Relaxed structures from a DFT study of C on Si's site in SiO2 (P3221)

They can include metastable forms and reference structures, such as a clean host or a free molecule. Learned potentials proposed many of the starting structures, and made any amorphous part.

A periodic cell (CO96Si47, charge +1, net moment 1 μB), relaxed in HSE06:
144
Lattice="-12.2981 4.2602 0 -2.4596 -12.7805 0 7.3788 4.2602 10.8321" pbc="T T T"
Si -13.521 -6.277 0.014
Si -6.081 -2.009 0.015
Si -8.612 -6.311 0.056
O -4.622 -10.338 0.586
O -2.189 -6.011 0.635
O -7.058 2.499 0.626
O -12.092 -5.958 0.698
O -9.538 -1.764 0.675
O -4.621 -1.786 0.651
O -12.034 2.618 0.664
O -7.189 -6.08 0.755
O -4.665 -6.756 1.135
O -12.013 -2.545 1.083
O -2.182 -11.11 1.182
O -9.677 -6.845 1.18
O -7.084 -2.522 1.171
O -2.153 -2.483 1.174
O -4.613 1.737 1.152
O -9.534 1.923 1.174
Si -3.652 -10.793 1.782
Si -11.082 -6.451 1.825
Si -6.093 -6.547 1.844
Si -1.134 -6.467 1.761
Si -8.533 -2.279 1.824
Si -3.618 -2.274 1.815
Si -6.066 1.987 1.796
Si -10.98 2.181 1.783
O -6.612 0.613 2.429
O -11.798 -7.863 2.455
O -6.536 -7.943 2.512
O -1.659 -7.798 2.495
O -9.073 -3.66 2.463
O -4.124 -3.66 2.455
O -1.709 0.641 2.486
O 0.859 -3.336 2.635
O -0.956 -5.267 2.819
O -3.541 -9.614 2.875
O 1.353 -0.783 2.896
O -10.945 -5.421 3.03
O -5.999 -5.416 2.986
O -8.462 -1.158 2.983
O -3.556 -1.157 2.976
O -5.99 3.101 2.963
C 1.929 0.326 3.138
Si -7.504 -8.563 3.641
Si -2.604 -8.514 3.576
Si -9.981 -4.266 3.647
Si -5.051 -4.282 3.62
Si -0.111 -4.174 3.628
Si -7.515 -0.016 3.606
Si -2.638 -0.014 3.632
O 1.405 1.065 4.028
O -8.452 -7.414 4.256
O -3.536 -7.449 4.326
O -10.925 -3.135 4.282
O -5.976 -3.142 4.279
O -1.131 -3.145 4.318
O -8.436 1.138 4.268
O -3.585 1.104 4.291
O -1.629 -9.252 4.642
O 0.812 -4.873 4.745
O -9.046 -4.913 4.783
O -4.104 -4.919 4.759
O -6.574 -0.631 4.756
O -1.672 -0.624 4.772
O -4.154 3.588 4.83
O -8.941 3.662 4.959
Si 1.347 2.181 5.309
Si -8.508 -6.293 5.417
Si -3.597 -6.282 5.439
Si 1.32 -6.244 5.414
Si -6.053 -2.003 5.416
Si -1.165 -1.994 5.445
Si -8.452 2.172 5.495
Si -3.598 2.215 5.459
O 2.802 2.348 5.928
O 0.311 -1.758 6.047
O -9.511 -1.748 6.029
O -4.598 -1.73 6.048
O -2.113 2.433 6.044
O -7.052 -6.047 6.05
O -2.129 -6.04 6.05
O -6.991 2.354 6.113
O 0.327 1.627 6.414
O -4.591 -6.743 6.62
O 0.328 -6.719 6.592
O -7.058 -2.48 6.586
O -2.145 -2.462 6.629
O 2.751 -2.488 6.595
O -7.044 5.983 6.582
O -4.531 1.72 6.676
Si -6.06 -6.515 7.232
Si -1.133 -6.501 7.23
Si -8.524 -2.24 7.206
Si -3.618 -2.223 7.227
Si 1.286 -2.241 7.236
Si -1.082 1.93 7.177
Si 3.78 1.964 7.172
Si -5.989 1.948 7.31
O -4.158 -3.606 7.841
O -1.635 -7.877 7.893
O -9.051 -3.613 7.856
O 0.761 -3.607 7.894
O -1.574 0.57 7.89
O 3.249 0.626 7.877
O -4.11 4.888 7.887
O -6.511 0.586 7.981
O 3.816 -5.364 8.349
O -0.951 3.074 8.305
O 3.798 3.159 8.253
O -6.016 -5.381 8.381
O -1.101 -5.376 8.38
O -3.55 -1.106 8.387
O 1.363 -1.114 8.379
O -5.963 3.118 8.418
Si 2.27 -8.514 8.966
Si -0.166 -4.252 9.046
Si -5.062 -4.247 9.002
Si -2.572 -0.002 9.029
Si 2.301 0.019 9.032
Si -0.114 4.247 9.026
Si -7.562 0.006 9.055
Si -5.034 4.27 9.051
O 1.323 -7.39 9.623
O 3.805 -3.086 9.647
O -3.473 1.192 9.62
O -5.983 -3.116 9.689
O -1.122 -3.147 9.719
O 1.358 1.158 9.661
O -5.963 5.409 9.703
O -1.094 5.351 9.696
O -4.088 -4.877 10.124
O 5.63 3.621 10.141
O 0.774 -4.891 10.189
O -1.739 -0.662 10.25
O 3.219 -0.598 10.2
O 0.789 3.64 10.215
O -4.097 3.668 10.219
O -6.726 -0.647 10.269
Si 1.284 -6.288 10.8
Si 3.733 -1.986 10.827
Si -3.59 2.262 10.815
Si 6.197 2.287 10.829
Si -1.125 6.533 10.797

A periodic cell (CO96Si47, charge -2), relaxed in HSE06:
144
Lattice="-12.2981 4.2602 0 -2.4596 -12.7805 0 7.3788 4.2602 10.8321" pbc="T T T"
Si -6.108 -10.498 0.029
Si -3.593 -6.316 0.008
Si -10.963 -2.009 0.01
Si -6.075 -2 0.027
Si -1.153 -2.028 0
Si -8.495 -6.298 0.067
O -11.421 -5.831 0.345
O -6.943 -6.109 0.539
O -2.114 -6.07 0.593
O -9.503 -1.751 0.642
O -12.005 2.471 0.65
O -4.621 -1.745 0.664
O -7.127 2.55 0.662
O -2.278 -11.083 0.83
O -4.767 -10.163 0.816
O -9.547 1.732 1.139
O -4.708 1.732 1.115
O -4.536 -6.773 1.238
O -7.065 -2.498 1.197
O -2.166 -2.504 1.166
O -11.953 -2.426 1.206
O -9.257 -6.804 1.387
Si -10.881 -6.456 1.634
Si -3.576 -10.802 1.703
Si -6.033 -6.536 1.792
Si -1.133 -6.497 1.798
Si -8.536 -2.269 1.82
Si -3.612 -2.243 1.816
Si -10.979 2.027 1.805
Si -6.121 2.033 1.804
O -11.503 -7.847 2.299
O -1.653 0.616 2.429
O -6.553 -7.884 2.502
O -1.629 -7.836 2.512
O -9.063 -3.635 2.468
O -4.136 -3.613 2.473
O 0.808 -3.602 2.483
O -6.644 0.656 2.455
O -3.354 -9.759 2.931
O -6.025 -5.366 2.911
O -1.132 -5.315 2.902
O 1.423 -1.098 2.937
O -10.885 -5.495 2.993
O -8.476 -1.139 2.969
O -3.541 -1.117 2.961
O -5.985 3.136 2.972
Si -9.899 4.329 3.496
Si -2.544 -8.563 3.61
Si -7.519 -8.504 3.632
Si -10.019 -4.312 3.588
Si -5.073 -4.274 3.607
Si -0.166 -4.235 3.594
Si -7.547 -0.001 3.615
Si -2.594 0.028 3.587
O -11.015 -3.186 4.194
O 1.457 1.148 4.244
O -3.539 1.165 4.226
O -3.562 -7.494 4.282
O -8.445 -7.382 4.312
O -5.987 -3.152 4.308
O -1.081 -3.093 4.257
O -8.485 1.119 4.281
O -4.128 -4.964 4.714
O 0.733 -4.927 4.737
O -6.587 -0.637 4.741
O -8.956 3.667 4.651
O -1.62 -9.139 4.803
O -9.06 -4.859 4.78
O -1.719 -0.613 4.784
O -4.141 3.63 4.796
Si 1.27 -6.32 5.34
Si -3.631 -6.333 5.4
Si -8.537 -6.231 5.434
Si -6.084 -2 5.438
Si -1.219 -1.998 5.432
Si -3.641 2.236 5.426
Si 1.328 2.238 5.418
Si -8.551 2.295 5.383
O -9.536 -1.865 5.881
O -2.17 -6.086 6.034
O -7.079 -5.982 6.073
O -4.643 -1.729 6.086
O 0.207 -1.717 6.114
O -2.203 2.444 6.114
O -7.123 2.476 6.101
O 2.747 2.481 6.134
O -2.238 -2.568 6.539
O 2.679 -2.408 6.504
O -4.675 1.708 6.542
O 0.274 1.727 6.534
O -4.64 -6.755 6.582
O 0.305 -6.765 6.556
O -7.104 -2.462 6.59
O -7.071 6.06 6.61
Si -6.085 -6.478 7.247
Si -1.147 -6.521 7.203
Si -8.599 -2.227 7.152
Si 1.262 -2.206 7.226
Si -6.105 1.957 7.245
Si -1.153 1.969 7.246
Si -3.656 -2.253 7.258
Si 3.783 2.036 7.28
O 3.182 -7.87 7.791
O -1.627 -7.886 7.902
O -4.241 -3.587 7.918
O 0.764 -3.58 7.893
O -6.607 0.607 7.937
O 3.305 0.649 7.948
O -4.149 4.906 7.865
O -1.621 0.626 7.973
O 3.597 -5.194 8.094
O -1.09 -5.364 8.319
O -3.467 -1.108 8.345
O -1.048 3.146 8.349
O -6.031 -5.383 8.408
O 1.389 -1.088 8.373
O -5.978 3.107 8.369
O 3.847 3.173 8.414
Si 2.366 -8.469 9.04
Si -0.184 -4.234 9.026
Si -7.638 -0.101 8.986
Si -5.05 4.242 9.023
Si -0.132 4.272 9.034
Si -5.187 -4.169 9.112
Si -2.568 -0.05 9.129
Si 2.34 0.002 9.067
O 1.425 -7.359 9.719
O 3.807 -3.162 9.683
O -1.141 -3.138 9.698
O -3.5 1.127 9.709
O 1.401 1.138 9.711
O -6.005 5.342 9.705
O -1.061 5.414 9.671
O -6.098 -3.106 9.781
O -6.86 -1.001 10.038
O -4.19 -4.882 10.176
O 0.735 -4.886 10.174
C -7.256 -2.408 10.199
O 3.244 -0.665 10.221
O -1.538 -0.631 10.224
O -4.091 3.622 10.159
O 0.773 3.628 10.205
O 5.716 3.586 10.16
Si -1.187 6.551 10.817

A periodic cell (CO96Si47), relaxed in HSE06:
144
Lattice="-12.2981 4.2602 0 -2.4596 -12.7805 0 7.3788 4.2602 10.8321" pbc="T T T"
Si -13.479 -6.29 0.01
Si -8.625 -6.307 0.048
Si -3.635 -6.27 0.032
Si -6.082 -2.016 0
Si -1.11 -1.908 0.084
O -4.658 -10.248 0.603
O -9.55 -1.778 0.621
O -4.622 -1.791 0.632
O -7.068 2.49 0.599
O -7.174 -6.041 0.691
O -2.18 -6.024 0.668
O -12.074 -6.113 0.772
O -12.013 2.701 0.827
O -2.245 -11.045 1.108
O -12.007 -2.544 1.104
O -4.629 1.762 1.129
O -9.544 1.872 1.129
O -9.631 -6.868 1.19
O -4.665 -6.724 1.182
O -7.095 -2.492 1.164
O -2.148 -2.457 1.191
Si -3.677 -10.76 1.77
Si -6.123 -6.503 1.82
Si -1.129 -6.495 1.794
Si -8.557 -2.255 1.799
Si -3.622 -2.261 1.805
Si -6.08 2.001 1.777
Si -11.055 -6.617 1.915
Si -10.91 2.197 1.903
O -4.125 -3.649 2.447
O -6.603 0.618 2.414
O -1.773 0.672 2.447
O -6.599 -7.894 2.466
O -1.643 -7.843 2.499
O -9.082 -3.631 2.455
O 0.868 -3.434 2.567
O -9.075 4.753 2.592
O -3.562 -9.617 2.896
O -0.974 -5.313 2.875
O -8.505 -1.107 2.934
O -6 3.111 2.947
O -10.913 -5.457 3.024
O -6.051 -5.366 2.961
O -3.606 -1.133 2.957
O 1.597 -0.987 3.114
Si -2.574 -8.563 3.599
Si -7.533 -8.531 3.61
Si -9.99 -4.278 3.623
Si -5.071 -4.263 3.602
Si -0.095 -4.189 3.613
Si -7.562 0.035 3.572
Si -2.686 0.017 3.603
C -9.887 4.271 3.608
O 1.585 1.005 4.092
O -8.463 1.232 4.17
O -3.49 -7.471 4.341
O -8.477 -7.399 4.258
O -10.926 -3.139 4.27
O -5.972 -3.101 4.257
O -1.094 -3.12 4.279
O -3.641 1.12 4.282
O -1.618 -9.332 4.641
O -9.086 3.791 4.635
O -4.139 -4.941 4.728
O -6.665 -0.605 4.749
O -1.728 -0.609 4.736
O -9.033 -4.885 4.77
O 0.814 -4.874 4.755
O -4.123 3.641 4.762
Si 1.378 2.084 5.302
Si -8.606 2.374 5.3
Si -8.523 -6.271 5.41
Si -3.602 -6.287 5.424
Si 1.312 -6.256 5.409
Si -6.096 -1.966 5.394
Si -1.209 -1.975 5.405
Si -3.67 2.25 5.434
O -7.058 -6.042 6.034
O -4.655 -1.669 6.046
O -7.191 2.621 6.045
O -2.15 -6.001 6.05
O -9.535 -1.761 6.06
O 0.212 -1.687 6.086
O -2.206 2.402 6.082
O 2.758 2.409 6.057
O 2.667 -2.407 6.43
O 0.28 1.588 6.387
O -2.222 -2.488 6.544
O -4.603 -6.749 6.6
O 0.304 -6.733 6.572
O -7.08 -2.49 6.56
O -4.731 1.842 6.573
O -7.055 6.025 6.587
Si -6.071 -6.52 7.215
Si -1.148 -6.488 7.214
Si -8.526 -2.25 7.219
Si -3.665 -2.223 7.191
Si 1.261 -2.207 7.184
Si -1.108 1.906 7.157
Si 3.785 1.989 7.226
Si -6.183 2.12 7.213
O -4.209 -3.611 7.791
O 0.766 -3.59 7.848
O -1.655 -7.862 7.872
O -9.033 -3.629 7.876
O -1.603 0.557 7.896
O 3.286 0.62 7.905
O -6.678 0.739 7.878
O -4.127 4.885 7.866
O -0.956 3.061 8.276
O -6.03 -5.397 8.371
O -1.097 -5.357 8.355
O 3.855 -5.388 8.373
O -3.561 -1.134 8.373
O 1.394 -1.126 8.368
O 3.852 3.133 8.36
O -6.082 3.245 8.373
Si 2.315 -8.507 9.025
Si -5.071 -4.261 8.984
Si -0.167 -4.221 9.006
Si -7.526 0.013 9.041
Si -2.602 -0.02 9.026
Si 2.325 -0.003 9.037
Si -0.122 4.233 8.996
Si -5.067 4.307 9.042
O 1.356 -7.365 9.633
O -3.528 1.158 9.608
O 3.81 -3.167 9.745
O -5.985 -3.144 9.686
O -1.122 -3.113 9.676
O 1.367 1.119 9.677
O -1.099 5.326 9.678
O -5.874 5.497 9.761
O -4.071 -4.901 10.072
O 0.761 -4.861 10.157
O -6.546 -0.638 10.153
O 3.245 -0.636 10.195
O -4.147 3.62 10.17
O 0.8 3.621 10.168
O 5.691 3.685 10.216
O -1.775 -0.66 10.255
Si 1.275 -6.246 10.791
Si -3.618 2.24 10.795
Si -1.141 6.513 10.778

A periodic cell (CO96Si47, charge -1, net moment 1 μB), relaxed in HSE06:
144
Lattice="-12.2981 4.2602 0 -2.4596 -12.7805 0 7.3788 4.2602 10.8321" pbc="T T T"
Si -10.946 -1.952 0.003
Si -6.074 -1.995 0.008
Si -8.576 2.281 0.015
Si -8.512 -6.295 0.055
O -11.623 -6.196 0.291
O -6.966 -6.085 0.531
O -2.114 -6.034 0.592
O -9.494 -1.704 0.649
O -4.619 -1.721 0.641
O -12.002 2.511 0.647
O -4.701 -10.271 0.69
O -7.128 2.541 0.674
O -2.21 -11.061 0.888
O -2.163 -2.492 1.133
O -4.686 1.73 1.129
O -4.55 -6.77 1.2
O -7.064 -2.492 1.179
O -11.951 -2.403 1.178
O -9.558 1.7 1.156
O -9.297 -6.771 1.366
Si -10.933 -6.544 1.617
Si -3.587 -10.803 1.723
Si -6.042 -6.53 1.768
Si -1.127 -6.486 1.784
Si -8.528 -2.257 1.815
Si -3.609 -2.235 1.785
Si -10.992 2.022 1.809
Si -6.113 2.023 1.811
O -11.419 -7.905 2.43
O -1.628 -7.855 2.447
O -9.071 -3.628 2.437
O -4.135 -3.613 2.423
O -1.603 0.608 2.441
O -6.553 -7.892 2.46
O 0.752 -3.597 2.469
O -6.633 0.646 2.461
O -10.969 -5.421 2.849
O -3.397 -9.71 2.886
O -6.014 -5.375 2.899
O -1.135 -5.348 2.927
O -3.516 -1.116 2.938
O -8.459 -1.15 2.986
O 1.424 -1.114 2.95
O -5.971 3.125 2.975
Si -10.057 -4.314 3.526
Si -7.496 -8.51 3.612
Si -2.544 -8.536 3.574
Si -5.065 -4.264 3.568
Si -0.186 -4.244 3.603
Si -7.539 -0.002 3.624
Si -2.571 0.012 3.59
Si -9.904 4.289 3.563
O -3.54 -7.452 4.24
O -11.008 -3.173 4.18
O -5.984 -3.133 4.247
O 1.426 1.135 4.241
O -3.509 1.16 4.21
O -8.415 -7.392 4.298
O -1.123 -3.127 4.278
O -8.479 1.118 4.289
O -9.126 -4.906 4.72
O -4.117 -4.926 4.69
O 0.745 -4.915 4.733
O -1.628 -9.141 4.753
O -6.583 -0.629 4.762
O -1.703 -0.63 4.786
O -9.019 3.635 4.762
O -4.102 3.631 4.767
Si 1.261 -6.317 5.335
Si -3.625 -6.3 5.368
Si -8.545 -6.236 5.407
Si -6.079 -2.016 5.406
Si -1.212 -2.017 5.443
Si -3.611 2.24 5.406
Si -8.555 2.253 5.432
Si 1.332 2.251 5.394
O -9.559 -1.848 5.926
O -2.177 -6.058 6.029
O -7.106 -5.93 6.071
O -4.644 -1.771 6.074
O 0.238 -1.767 6.086
O -7.117 2.437 6.131
O -2.171 2.445 6.086
O 2.771 2.492 6.07
O 0.289 -6.77 6.542
O -4.655 -6.733 6.527
O -7.109 -2.517 6.54
O -4.644 1.72 6.53
O -2.222 -2.536 6.587
O 2.705 -2.49 6.566
O 0.308 1.778 6.551
O -7.069 6.032 6.584
Si -8.583 -2.269 7.132
Si -1.161 -6.518 7.193
Si -6.084 -6.443 7.215
Si 1.264 -2.244 7.23
Si -1.131 2.003 7.238
Si 3.774 1.999 7.226
Si -3.651 -2.206 7.272
Si -6.061 1.962 7.252
O 3.212 -7.881 7.842
O -4.143 4.943 7.841
O -1.648 -7.887 7.878
O 0.76 -3.612 7.901
O 3.265 0.621 7.883
O -4.225 -3.495 8.028
O -6.526 0.595 7.969
O -1.572 0.649 7.968
O 3.724 -5.314 8.188
O -1.103 -5.38 8.332
O -3.509 -1.001 8.303
O -1.082 3.177 8.346
O -5.977 -5.351 8.381
O 1.357 -1.105 8.362
O -5.943 3.116 8.371
O 3.834 3.119 8.384
Si 2.31 -8.515 9.016
Si -0.195 -4.251 9.033
Si -7.557 -0.105 8.995
Si 2.324 -0.013 9.03
Si -5.033 4.28 9.007
Si -0.145 4.289 9.026
Si -2.558 0.009 9.092
Si -5.169 -4.164 9.151
O 1.371 -7.391 9.674
O -6.341 -3.213 9.695
O 3.871 -3.224 9.725
O -1.143 -3.147 9.701
O 1.414 1.13 9.703
O -3.481 1.179 9.701
O -5.991 5.393 9.67
O -1.059 5.447 9.665
O -6.732 -0.996 10.077
O 3.26 -0.697 10.149
O 0.738 -4.904 10.176
O -1.622 -0.645 10.224
O 0.766 3.63 10.182
O 5.712 3.636 10.162
O -4.076 3.679 10.157
O -4.25 -4.874 10.263
C -7.01 -2.293 10.386
Si 1.255 -6.275 10.83
Si 3.798 -2.053 10.828
Si 6.234 2.262 10.817
